Relaxed surfaces of ZrPtPb (F-43m)

Miller indices refer to the conventional cell with roughly a = 6.5 Å. A slab's termination, or an adsorbate's site, needn't be the most stable one. Unless it was free, the lattice is the bulk crystal's, which may come from another functional.

A (100) slab (10 Pb, 10 Pt and 10 Zr atoms), relaxed in r2SCAN:
30
Lattice="6.4641 0 0 0 6.4641 0 0 0 31.1602" pbc="T T F"
Pt 1.616 4.848 7.886
Pb 3.434 0.202 8.881
Pb 6.262 3.03 8.881
Zr 3.179 3.285 9.251
Zr 0.053 6.411 9.251
Pt 1.616 1.616 10.755
Pt 4.848 4.848 10.755
Zr 0.002 3.235 12.316
Zr 3.23 6.461 12.316
Pb 6.461 0.003 12.378
Pb 3.235 3.229 12.378
Pt 4.848 1.616 13.957
Pt 1.616 4.848 13.96
Zr 0.001 0 15.58
Pb 3.233 0 15.58
Zr 3.231 3.232 15.58
Pb 6.463 3.232 15.58
Pt 1.616 1.616 17.2
Pt 4.848 4.848 17.203
Zr 3.23 0.003 18.844
Zr 0.002 3.229 18.844
Pb 3.235 3.235 18.782
Pb 6.461 6.461 18.782
Pt 4.848 1.616 20.405
Pt 1.616 4.848 20.405
Zr 0.053 0.053 21.909
Zr 3.179 3.179 21.909
Pb 6.262 3.434 22.279
Pb 3.434 6.262 22.279
Pt 1.616 1.616 23.275

A (100) slab (5 Pb, 5 Pt and 5 Zr atoms), relaxed in r2SCAN with the first 6 atoms held:
15
Lattice="4.5708 0 0 0 4.5708 0 0 0 29.5441" pbc="T T F"
Zr 0 0 12.348
Pb 2.285 2.285 12.348
Pt 0 2.285 13.964
Pb 0 0 15.58
Zr 2.285 2.285 15.58
Pt 2.285 0 17.196
Pt 0 2.285 7.719
Pb 0 0 9.06
Zr 2.285 2.285 9.149
Pt 2.285 0 10.755
Zr 0 0 18.826
Pb 2.285 2.285 18.783
Pt 0 2.285 20.398
Zr 2.285 2.285 21.905
Pb 0 0 22.249

A (111) slab (4 Pb, 4 Pt and 4 Zr atoms), relaxed in r2SCAN with the first 6 atoms held:
12
Lattice="4.5708 0 0 -2.2854 3.9584 0 0 0 28.0621" pbc="T T F"
Pb 2.285 1.319 11.232
Pt 0 0 12.165
Zr 0 2.639 13.098
Pb 0 0 14.964
Pt 0 2.639 15.897
Zr 2.285 1.319 16.83
Pb 0 2.639 7.641
Pt 2.285 1.319 8.47
Zr 0 0 9.308
Pb 0 2.639 18.693
Pt 2.285 1.319 19.731
Zr 0 0 20.391

A (110) slab (7 Pb, 7 Pt and 7 Zr atoms), relaxed in r2SCAN:
21
Lattice="4.5708 0 0 0 6.4641 0 0 0 28.7123" pbc="T T F"
Pb 0 3.439 7.125
Zr 0 0.085 7.663
Pt 2.285 1.618 7.652
Zr 2.285 3.178 9.729
Pt 0 4.823 9.755
Pb 2.285 6.384 9.844
Pb 0 3.21 12.049
Pt 2.285 1.58 12.084
Zr 0 6.441 12.084
Zr 2.285 3.198 14.356
Pt 0 4.817 14.356
Pb 2.285 6.423 14.356
Pt 2.285 1.58 16.628
Zr 0 6.441 16.628
Pb 0 3.21 16.664
Pb 2.285 6.384 18.868
Zr 2.285 3.178 18.983
Pt 0 4.823 18.957
Zr 0 0.085 21.049
Pt 2.285 1.618 21.06
Pb 0 3.439 21.588

A (331) slab (10 Pb, 10 Pt and 10 Zr atoms), relaxed in r2SCAN with the first 12 atoms held:
30
Lattice="4.5708 0 0 2.2854 9.9618 0 0 0 29.0881" pbc="T T F"
Pb 4.571 4.194 11.949
Pt 2.285 2.622 12.32
Zr 4.571 1.049 12.69
Pb 2.285 7.865 13.432
Pt 4.571 6.292 13.803
Zr 2.285 4.719 14.173
Pb 2.285 1.573 14.915
Pt 0 0 15.286
Zr 4.571 8.389 15.656
Pb 4.571 5.243 16.398
Pt 2.285 3.67 16.768
Zr 4.571 2.097 17.139
Pb 4.571 3.017 7.581
Pt 2.286 1.505 8.06
Zr 2.285 9.913 8.382
Pb 2.285 6.88 8.606
Pt 4.571 5.223 9.362
Zr 2.285 3.734 9.647
Pb 2.285 0.468 10.576
Pt 2.285 8.859 10.82
Zr 4.571 7.288 11.153
Pb 2.285 8.933 17.911
Pt 4.571 7.35 18.272
Zr 2.285 5.787 18.613
Pb 2.285 2.53 19.308
Pt 4.571 1.011 19.849
Zr 4.571 9.426 20.092
Pt 2.285 4.754 21.009
Zr 4.571 3.36 21.231
Pb 4.571 6.571 21.175
